Relaxed structures from a DFT study of the reaction SiH3(g) + H* → SiH4(g) (abstraction by a radical) at a surface Ge atom on H-covered Ge(111)

They can include metastable forms and reference structures, such as a clean host or a free molecule. Learned potentials proposed many of the starting structures, and made any amorphous part.

A slab (Ge72H21Si), relaxed in r2SCAN+rVV10 with the first 27 atoms held:
94
Lattice="12.0007 0 0 -6.0004 10.3929 0 0 0 30" pbc="T T F"
H 0 0 6
H 4 0 6
H 8.001 0 6
H -2 3.464 6
H 2 3.464 6
H 6 3.464 6
H -4 6.929 6
H 0 6.929 6
H 4 6.929 6
Ge 0 0 7.54
Ge 4 0 7.54
Ge 8.001 0 7.54
Ge -2 3.464 7.54
Ge 2 3.464 7.54
Ge 6 3.464 7.54
Ge -4 6.929 7.54
Ge 0 6.929 7.54
Ge 4 6.929 7.54
Ge 0 2.309 8.357
Ge 4 2.309 8.357
Ge 8.001 2.309 8.357
Ge -2 5.774 8.357
Ge 2 5.774 8.357
Ge 6 5.774 8.357
Ge -4 9.238 8.357
Ge 0 9.238 8.357
Ge 4 9.238 8.357
Ge -0.001 2.312 10.797
Ge 4.002 2.308 10.793
Ge 8 2.307 10.791
Ge -1.994 5.771 10.797
Ge 2.003 5.773 10.794
Ge 6.004 5.769 10.789
Ge -3.988 9.243 10.8
Ge 0.006 9.237 10.793
Ge 3.999 9.239 10.791
Ge 1.999 1.164 11.627
Ge 5.999 1.152 11.614
Ge 9.997 1.156 11.614
Ge 0.006 4.621 11.628
Ge 4.001 4.616 11.612
Ge 8.004 4.615 11.611
Ge -1.99 8.08 11.624
Ge 2.001 8.081 11.618
Ge 6.001 8.081 11.589
Ge 6.012 8.081 14.018
Ge 2.005 1.175 14.08
Ge 6.005 1.152 14.057
Ge 9.994 1.155 14.058
Ge 0.005 4.618 14.08
Ge 4.012 4.636 14.053
Ge 8.006 4.609 14.053
Ge -1.969 8.075 14.073
Ge 2.024 8.074 14.062
Ge 7.997 6.93 14.841
Ge 5.993 10.381 14.849
Ge 3.997 0 14.88
Ge -1.999 3.462 14.896
Ge 2.014 3.498 14.927
Ge 5.998 3.462 14.881
Ge 0.034 6.921 14.923
Ge 4.017 6.933 14.91
Ge 1.996 10.385 14.885
Ge -1.98 3.464 17.338
Ge 6.02 3.466 17.32
Ge 3.847 6.813 17.334
Ge 7.948 6.916 17.26
Ge 5.97 10.328 17.27
Ge -2.013 10.385 17.314
Ge 2.007 10.382 17.327
Ge 2.01 3.446 17.383
Ge -0.03 6.932 17.374
Ge -0.009 2.223 18.08
Ge 4.023 2.3 18.116
Ge 8.014 2.305 18.105
Ge -2.076 5.799 18.079
Ge 5.935 5.793 18.058
Ge -4.027 9.214 18.072
Ge 3.973 9.15 18.077
Ge -0.014 9.253 18.114
Ge 1.432 5.477 18.68
H 0.254 4.755 19.436
H -0.02 2.178 19.621
H 8.004 2.303 19.647
H -2.132 5.828 19.619
H 6.053 5.777 19.594
H -4.038 9.204 19.614
H 4.024 9.234 19.617
H 4.044 2.28 19.659
H -0.031 9.289 19.655
Si 2.485 6.386 20.619
H 3.964 6.422 20.552
H 1.975 7.773 20.775
H 2.062 5.583 21.796
